Relaxed structures from a DFT study of Si on As's site next to a vacancy of As in GaAs (F-43m)

They can include metastable forms, forms that only their symmetry keeps from distorting, and reference structures, such as a clean host or a free molecule. Many lattices were held, and may come from another functional. Learned potentials proposed many of the starting structures, and made any amorphous part.

A supercell with the defect (106 As, 108 Ga and 1 Si atoms, charge +2), relaxed in r2SCAN:
215
Lattice="0 0 -17.0037 17.0042 0 0 0 -17.0043 0" pbc="T T T"
Ga 11.329 -16.996 -16.994
Ga 16.988 -16.968 -16.968
Ga 2.839 -14.164 -16.997
Ga 8.504 -14.171 -16.998
Ga 14.162 -14.164 -16.996
Ga 0 -11.341 -16.999
Ga 5.68 -11.346 -16.991
Ga 11.335 -11.337 -17
Ga 2.856 -8.54 -16.966
Ga 8.509 -8.51 -16.995
Ga 5.706 -5.685 -16.971
Ga 11.332 -5.669 -16.999
Ga 2.827 -2.851 -16.951
Ga 8.506 -2.831 -17.001
Ga 14.135 -2.815 -16.968
Ga 0.017 -5.657 -16.949
As 1.425 -15.577 -15.575
As 7.086 -15.589 -15.586
As 12.751 -15.584 -15.585
As 4.255 -12.756 -15.584
As 9.92 -12.753 -15.586
As 15.585 -12.752 -15.586
As 1.412 -9.93 -15.575
As 7.09 -9.921 -15.583
As 12.754 -9.918 -15.588
As 4.256 -7.087 -15.579
As 9.921 -7.087 -15.585
As 15.585 -7.088 -15.584
As 12.742 -4.257 -15.576
As 7.096 -4.244 -15.575
As 4.256 -1.415 -15.584
As 9.917 -1.415 -15.585
As 15.585 -1.414 -15.58
As 1.42 -4.251 -15.548
Ga 14.161 -16.996 -14.163
Ga 5.673 -14.171 -14.167
Ga 11.333 -14.168 -14.166
Ga 16.999 -14.165 -14.164
Ga 2.844 -11.345 -14.164
Ga 8.506 -11.339 -14.165
Ga 14.167 -11.337 -14.169
Ga 0.002 -8.504 -14.163
Ga 5.68 -8.509 -14.16
Ga 11.335 -8.506 -14.168
Ga 8.508 -5.676 -14.161
Ga 14.166 -5.669 -14.165
Ga 5.671 -2.836 -14.158
Ga 11.328 -2.829 -14.161
Ga 2.837 0.001 -14.162
Ga 8.501 0 -14.165
Ga 2.85 -5.679 -14.144
Ga 16.995 -2.822 -14.148
As 4.254 -15.585 -12.755
As 9.918 -15.587 -12.753
As 15.584 -15.585 -12.753
As 1.418 -12.754 -12.755
As 7.087 -12.754 -12.753
As 12.752 -12.752 -12.754
As 4.255 -9.924 -12.756
As 9.919 -9.919 -12.753
As 15.585 -9.92 -12.755
As 1.417 -7.091 -12.75
As 12.751 -7.086 -12.755
As 15.579 -4.251 -12.755
As 9.916 -4.25 -12.751
As 7.086 -1.416 -12.751
As 12.75 -1.415 -12.752
As 7.086 -7.084 -12.748
As 4.258 -4.251 -12.744
As 1.419 -1.413 -12.75
Ga 16.997 -5.671 -11.351
Ga -0.001 -16.999 -11.341
Ga 5.669 -17.001 -11.336
Ga 2.841 -14.166 -11.342
Ga 8.503 -14.17 -11.336
Ga 14.165 -14.17 -11.338
Ga 5.675 -11.336 -11.336
Ga 11.333 -11.339 -11.339
Ga 16.999 -11.343 -11.344
Ga 2.844 -8.509 -11.342
Ga 8.503 -8.505 -11.335
Ga 14.162 -8.509 -11.342
Ga 5.673 -5.671 -11.321
Ga 11.328 -5.675 -11.341
Ga 2.844 -2.823 -11.336
Ga 8.496 -2.838 -11.33
Ga 14.167 -2.83 -11.34
Ga 11.332 0.001 -11.335
As 1.412 -15.575 -9.93
As 7.087 -15.586 -9.922
As 12.751 -15.587 -9.921
As 4.254 -12.752 -9.922
As 9.919 -12.753 -9.921
As 15.583 -12.753 -9.924
As 1.424 -9.933 -9.934
As 7.084 -9.917 -9.918
As 12.749 -9.92 -9.923
As 4.241 -7.091 -9.925
As 9.915 -7.083 -9.92
As 15.585 -7.089 -9.928
As 1.418 -4.263 -9.949
As 7.078 -4.241 -9.912
As 12.741 -4.242 -9.931
As 4.264 -1.416 -9.92
As 9.916 -1.415 -9.921
As 15.586 -1.413 -9.922
Ga 0.035 -2.83 -8.553
Ga 2.85 -16.979 -8.539
Ga 8.503 -17 -8.504
Ga 14.169 -17.002 -8.508
Ga -0.001 -14.164 -8.511
Ga 5.676 -14.167 -8.509
Ga 11.334 -14.17 -8.507
Ga 2.84 -11.339 -8.506
Ga 8.503 -11.336 -8.508
Ga 14.158 -11.344 -8.513
Ga 5.673 -8.489 -8.506
Ga 11.327 -8.508 -8.513
Ga 16.986 -8.544 -8.538
Ga 8.489 -5.671 -8.506
Ga 14.138 -5.683 -8.54
Ga 2.869 -5.616 -8.519
Ga 5.631 -2.862 -8.463
Ga 11.324 -2.834 -8.505
As 4.255 -15.584 -7.09
As 9.92 -15.584 -7.089
As 15.578 -15.577 -7.092
As 1.418 -12.753 -7.093
As 7.087 -12.752 -7.088
As 12.749 -12.754 -7.089
As 4.257 -9.918 -7.09
As 9.921 -9.923 -7.088
As 15.58 -9.931 -7.091
As 1.46 -7.127 -7.139
As 7.09 -7.091 -7.075
As 12.746 -7.085 -7.09
Si 4.266 -4.322 -7.101
As 9.91 -4.25 -7.092
As 15.567 -4.208 -7.12
As 1.391 -1.381 -7.097
As 7.087 -1.415 -7.098
As 12.748 -1.412 -7.092
Ga 16.706 -5.989 -5.995
Ga 3.153 -2.6 -5.986
Ga 5.705 -16.978 -5.683
Ga 11.328 -17 -5.671
Ga 0.016 -16.944 -5.673
Ga 2.849 -14.155 -5.682
Ga 8.509 -14.164 -5.674
Ga 14.164 -14.162 -5.673
Ga 16.994 -11.355 -5.68
Ga 5.673 -11.338 -5.672
Ga 11.331 -11.342 -5.676
Ga 2.823 -8.549 -5.655
Ga 8.508 -8.507 -5.677
Ga 14.134 -8.537 -5.688
Ga 11.311 -5.677 -5.683
Ga 5.686 -5.613 -5.702
Ga 8.503 -2.822 -5.677
Ga 14.117 -2.848 -5.662
As 1.416 -15.55 -4.252
As 12.741 -15.575 -4.26
As 4.259 -12.753 -4.252
As 9.921 -12.753 -4.251
As 15.58 -12.753 -4.252
As 1.42 -9.957 -4.252
As 7.1 -9.933 -4.257
As 4.306 -7.126 -4.294
As 9.917 -7.091 -4.251
As 7.117 -4.263 -4.252
As 12.716 -4.25 -4.254
As 9.917 -1.412 -4.253
As 15.557 -1.38 -4.299
As 7.097 -15.575 -4.246
As 12.743 -9.929 -4.245
As 15.562 -7.113 -4.216
As 4.263 -1.381 -4.225
Ga 2.837 -16.945 -2.851
Ga 5.719 -2.832 -2.87
Ga 8.507 -17 -2.833
Ga 14.134 -16.967 -2.819
Ga 5.677 -14.165 -2.832
Ga 11.331 -14.165 -2.828
Ga 16.996 -14.152 -2.826
Ga 2.847 -11.356 -2.822
Ga 8.51 -11.343 -2.828
Ga 14.167 -11.341 -2.833
Ga 0.015 -8.559 -2.847
Ga 5.704 -8.545 -2.815
Ga 11.33 -8.503 -2.834
Ga 8.518 -5.671 -2.826
Ga 14.116 -5.656 -2.85
Ga 11.315 -2.822 -2.824
Ga 3.161 -5.991 -2.535
Ga 16.696 -2.515 -2.528
As 4.257 -15.578 -1.41
As 9.919 -15.585 -1.415
As 15.585 -15.579 -1.415
As 1.418 -12.754 -1.41
As 7.089 -12.754 -1.413
As 12.752 -12.751 -1.415
As 4.257 -9.933 -1.409
As 9.921 -9.92 -1.415
As 15.585 -9.922 -1.414
As 1.383 -7.115 -1.389
As 7.095 -7.09 -1.415
As 12.751 -7.088 -1.414
As 9.921 -4.251 -1.409
As 15.561 -4.289 -1.39
As 4.286 -4.21 -1.396
As 1.463 -1.382 -1.388
As 7.087 -1.415 -1.416
As 12.746 -1.413 -1.415
Ga 14.169 -8.503 0.002
Ga 5.673 0.001 0.001
